Relaxed surfaces of BeCdTe2 (P41212)

Miller indices refer to the conventional cell with roughly a = 7.2 Å, c = 8.8 Å. A slab's termination, or an adsorbate's site, needn't be the most stable one. Unless it was free, the lattice is the bulk crystal's, which may come from another functional.

A (100) slab (8 Be, 8 Cd and 16 Te atoms), relaxed in r2SCAN+rVV10:
32
Lattice="7.2973 0 0 0 8.7171 0 0 0 26.6087" pbc="T T F"
Te 5.409 2.378 7.061
Te 4.958 6.307 7.375
Cd 2.854 2.216 7.974
Te 1.283 4.532 8.016
Be 2.726 6.426 8.023
Be 5.991 4.334 8.374
Cd 5.946 8.704 8.393
Te 1.601 8.48 8.485
Be 1.302 0.015 10.936
Te 5.745 4.184 10.856
Cd 1.266 4.385 10.912
Te 6.146 0.231 11.235
Te 2.499 1.995 11.706
Be 4.975 2.2 12.025
Cd 4.953 6.573 12.051
Te 2.106 6.765 12.115
Te 5.191 2.406 14.494
Cd 2.344 2.215 14.558
Be 2.322 6.558 14.584
Te 4.798 6.354 14.903
Te 1.151 4.59 15.374
Cd 6.031 0.027 15.697
Be 5.995 4.374 15.673
Te 1.552 8.542 15.752
Te 5.696 4.121 18.123
Cd 1.351 4.346 18.216
Be 1.306 8.693 18.235
Te 6.014 0.173 18.593
Be 4.571 2.067 18.585
Cd 4.443 6.575 18.635
Te 2.339 1.948 19.233
Te 1.888 6.737 19.547

A (201) slab (16 Be, 16 Cd and 32 Te atoms), relaxed in r2SCAN+rVV10 with the first 24 atoms held:
64
Lattice="7.2973 0 0 0 18.8998 0 0 0 27.3433" pbc="T T F"
Te 5.744 0.544 11.228
Te 2.466 17.081 11.228
Cd 1.292 0.704 11.413
Be 4.932 17.179 11.562
Te 1.183 10.046 12.239
Be 2.365 12.168 12.247
Be 6.014 9.74 12.403
Te 4.832 11.862 12.411
Be 1.283 4.728 13.088
Cd 4.94 2.303 13.237
Te 2.096 2.463 13.422
Te 6.114 4.826 13.421
Cd 2.357 16.185 13.937
Te 5.202 16.429 13.921
Te 1.553 13.52 14.094
Cd 6.006 13.763 14.078
Te 2.466 6.223 14.594
Te 5.744 8.585 14.594
Cd 1.292 8.746 14.779
Be 4.932 6.321 14.927
Be 2.365 1.309 15.612
Te 1.183 18.087 15.605
Te 4.832 1.003 15.777
Be 6.014 17.781 15.769
Te 5.208 0.527 7.029
Te 1.726 16.137 7.324
Te 5.725 11.475 7.678
Cd 6.487 17.15 7.714
Te 2.453 8.982 7.789
Cd 2.707 18.647 7.908
Be 4.574 9.64 8.61
Cd 1.009 11.177 8.612
Te 1.204 1.976 8.784
Te 4.85 3.912 8.799
Be 5.92 1.732 9.018
Be 2.617 3.754 9.47
Be 1.283 15.575 9.677
Cd 4.942 13.073 9.802
Te 2.097 13.301 10.075
Te 6.09 15.644 10.065
Cd 2.385 8.155 10.497
Te 5.26 8.362 10.563
Te 1.55 5.462 10.743
Cd 5.94 5.591 10.681
Be 1.312 12.871 16.497
Cd 4.935 10.306 16.665
Te 2.064 10.503 16.771
Te 6.097 12.858 16.812
Te 5.179 5.572 17.265
Cd 2.286 5.45 17.353
Te 1.599 2.684 17.454
Cd 6.025 2.898 17.506
Be 4.655 14.553 17.626
Te 5.748 16.633 17.954
Cd 1.39 16.732 18.121
Te 2.428 14.156 18.204
Be 6.175 7.333 18.524
Be 2.586 8.9 18.518
Te 1.146 7.159 19.221
Te 4.847 9.125 19.252
Be 0.863 1.373 19.371
Cd 4.56 18.772 19.356
Te 6.043 2.033 20.199
Te 1.99 18.416 20.265

A (302) slab (20 Be, 20 Cd and 40 Te atoms), relaxed in r2SCAN+rVV10:
80
Lattice="7.2973 0 0 0 29.9482 0 0 0 23.6779" pbc="T T F"
Te 5.666 3.187 7.136
Te 2.397 0.628 7.18
Te 5.241 11.183 7.362
Te 1.236 23.517 7.377
Te 1.788 7.803 7.536
Te 4.824 25.486 7.477
Te 1.885 15.778 7.743
Te 6.136 18.542 7.707
Cd 6.549 8.854 7.83
Be 4.551 1.269 7.93
Cd 4.583 16.339 8.033
Cd 0.906 2.734 8.149
Be 6.255 23.703 8.071
Cd 2.768 10.286 8.229
Be 2.589 25.218 8.277
Be 1.033 17.883 8.361
Te 2.438 19.548 9.312
Cd 4.802 4.537 9.4
Cd 6.061 27.011 9.445
Be 6.03 12.043 9.486
Te 1.248 12.305 9.474
Be 4.982 19.583 9.568
Te 5.633 21.963 9.646
Te 5.42 29.767 9.683
Be 1.183 6.937 9.774
Be 2.399 14.464 9.784
Cd 1.218 22.039 9.812
Te 1.631 26.789 9.788
Cd 2.551 29.463 9.784
Te 1.989 4.607 9.926
Te 5.957 7.058 9.927
Te 4.909 14.205 9.863
Te 2.304 8.177 11.557
Te 5.579 10.657 11.554
Be 6.171 0.924 11.724
Be 4.802 8.325 11.655
Te 1.38 1.103 11.791
Cd 1.125 10.697 11.818
Cd 6.12 15.847 11.782
Te 5.311 18.549 11.828
Te 5.029 3.078 11.887
Te 1.663 15.58 11.85
Cd 2.471 18.282 11.896
Cd 4.773 23.432 11.86
Be 2.523 3.257 11.953
Be 1.154 25.804 12.023
Te 1.93 23.472 12.124
Te 5.952 25.952 12.121
Te 1.26 19.924 13.815
Te 2.308 27.071 13.75
Te 5.638 29.522 13.752
Cd 6.199 4.666 13.894
Te 5.28 7.34 13.89
Cd 4.867 12.089 13.866
Be 6.047 19.665 13.894
Be 4.831 27.192 13.904
Te 1.771 4.362 13.995
Te 1.984 12.166 14.032
Be 1.333 14.546 14.109
Cd 2.412 7.118 14.233
Te 4.896 21.824 14.204
Be 2.381 22.086 14.192
Cd 1.153 29.592 14.278
Te 6.087 14.581 14.366
Be 4.681 16.245 15.317
Be 6.238 8.911 15.401
Cd 6.416 23.843 15.449
Cd 4.555 1.447 15.529
Be 2.606 10.426 15.607
Cd 0.934 17.79 15.645
Be 0.902 2.911 15.748
Cd 2.9 25.275 15.848
Te 5.533 18.351 15.935
Te 2.488 15.587 15.971
Te 5.437 26.326 16.142
Te 1.176 8.643 16.201
Te 4.885 10.612 16.301
Te 1.593 22.946 16.316
Te 2.018 0.994 16.542
Te 6.046 3.553 16.498

A (101) slab (8 Be, 8 Cd and 16 Te atoms), relaxed in r2SCAN+rVV10 with the first 13 atoms held:
32
Lattice="7.2973 0 0 0 11.3683 0 0 0 25.1549" pbc="T T F"
Cd 2.357 5.184 10.63
Te 5.202 5.422 10.687
Cd 4.94 10.184 11.447
Te 2.096 10.283 11.67
Be 1.283 1.176 12.022
Te 6.114 1.171 12.369
Te 1.183 6.507 12.785
Be 6.014 6.166 12.852
Be 2.365 8.532 13.421
Te 4.832 8.19 13.487
Te 2.466 2.158 13.903
Be 4.932 2.153 14.251
Te 5.744 4.415 14.602
Te 1.169 11.125 7.132
Te 4.769 1.654 7.686
Be 6.201 11.16 7.878
Te 2.371 6.699 8.192
Be 2.508 1.273 8.312
Te 5.814 9.066 9.048
Be 4.446 7.104 9.136
Cd 1.456 9.127 9.157
Te 1.505 2.589 10.017
Cd 5.905 2.74 9.982
Cd 1.304 4.55 14.887
Te 1.468 9.214 15.556
Cd 5.878 9.623 15.733
Cd 2.848 0.185 15.869
Te 5.409 0.937 16.378
Cd 4.606 6.003 16.601
Be 0.862 7.417 17.097
Te 2.035 5.408 17.428
Te 6.033 7.886 18.005

A (201) slab (32 Be, 32 Cd and 64 Te atoms), relaxed in r2SCAN+rVV10:
128
Lattice="7.2973 0 0 0 37.7996 0 0 0 28.0146" pbc="T T F"
Te 4.869 3.989 7.13
Te 1.266 1.994 7.174
Be 6.29 2.263 7.861
Be 2.629 3.776 7.889
Te 6.134 34.869 8.044
Te 6.119 15.956 8.072
Te 1.876 13.231 8.366
Te 1.876 32.117 8.359
Te 5.352 8.504 8.575
Cd 4.576 13.794 8.594
Te 5.228 27.509 8.585
Cd 4.571 32.713 8.586
Be 1.023 15.393 8.769
Be 1.031 34.278 8.761
Cd 5.967 5.82 8.947
Te 1.755 24.204 9.053
Te 1.589 5.508 9.155
Te 5.642 19.618 9.258
Cd 6.507 25.242 9.325
Cd 2.824 7.994 9.458
Te 2.428 17.192 9.468
Cd 2.735 26.742 9.526
Te 5.659 0.679 9.592
Te 2.436 36.022 9.563
Cd 1.242 0.756 9.731
Be 5.03 17.334 9.776
Be 4.975 36.117 9.771
Cd 0.879 19.382 10.257
Be 2.398 12.16 10.536
Be 2.388 31.062 10.546
Be 6.066 9.65 10.57
Te 1.262 9.986 10.605
Te 4.905 11.85 10.623
Be 6.041 28.624 10.578
Te 1.251 28.884 10.581
Te 4.897 30.806 10.653
Cd 4.855 21.149 11.405
Be 1.22 23.65 11.396
Be 1.193 4.744 11.497
Cd 4.819 2.387 11.627
Te 6.011 4.891 11.668
Te 6.007 23.729 11.656
Te 1.982 2.457 11.842
Te 2.027 21.366 11.83
Te 5.304 16.459 12.108
Te 5.31 35.363 12.129
Cd 2.481 16.177 12.202
Cd 6.089 13.768 12.276
Cd 6.096 32.682 12.34
Cd 2.478 35.077 12.301
Te 1.635 13.512 12.435
Te 1.635 32.402 12.46
Te 5.635 8.61 12.824
Te 5.64 27.516 12.815
Te 2.373 6.217 13.028
Te 2.378 25.118 12.978
Be 4.866 6.338 13.233
Cd 1.161 8.737 13.182
Be 4.874 25.227 13.199
Cd 1.171 27.65 13.166
Te 1.244 18.064 13.881
Be 2.396 1.293 14.01
Be 6.045 17.797 14.005
Te 4.917 19.948 14.014
Be 2.436 20.2 13.989
Be 6.085 36.69 14.026
Te 1.268 36.942 14
Te 4.893 1.026 14.133
Cd 4.81 10.353 14.833
Be 1.218 12.752 14.781
Cd 4.82 29.24 14.849
Be 1.225 31.662 14.815
Te 6.022 12.873 14.987
Te 6.027 31.771 15.037
Te 1.986 10.48 15.191
Te 1.992 29.374 15.199
Te 5.283 5.578 15.579
Te 5.284 24.487 15.554
Cd 2.44 5.322 15.738
Cd 6.126 21.812 15.714
Cd 2.447 24.208 15.674
Cd 6.129 2.913 15.813
Te 1.656 2.631 15.907
Te 1.662 21.526 15.886
Te 5.631 16.633 16.173
Te 5.676 35.524 16.184
Te 2.363 14.199 16.346
Cd 1.17 16.703 16.388
Te 2.358 33.161 16.358
Be 4.842 14.346 16.518
Be 4.869 33.24 16.619
Cd 1.207 35.74 16.61
Te 1.257 7.24 17.392
Te 4.911 9.104 17.41
Be 2.417 9.44 17.445
Te 1.249 26.083 17.362
Te 4.899 28.005 17.434
Be 2.393 28.265 17.437
Be 6.047 6.93 17.478
Be 6.037 25.828 17.469
Cd 4.527 37.508 17.758
Be 1.381 1.756 18.239
Be 1.326 20.772 18.244
Cd 4.891 18.334 18.284
Te 2.01 18.411 18.423
Te 6.076 1.898 18.546
Te 6.085 20.868 18.451
Cd 6.383 30.147 18.488
Cd 6.472 11.096 18.556
Cd 2.859 31.648 18.69
Te 1.993 37.272 18.757
Te 5.238 13.582 18.86
Te 5.403 32.685 18.961
Cd 2.318 13.27 19.067
Be 4.671 3.697 19.246
Be 4.679 22.612 19.254
Cd 0.928 5.296 19.421
Te 1.703 10.586 19.439
Cd 0.923 24.176 19.429
Te 1.579 29.381 19.429
Te 5.524 5.859 19.649
Te 5.525 24.772 19.656
Te 2.47 3.134 19.943
Te 2.485 22.021 19.971
Be 6.278 15.314 20.126
Be 2.642 16.827 20.153
Te 4.914 17.096 20.841
Te 1.221 15.101 20.885
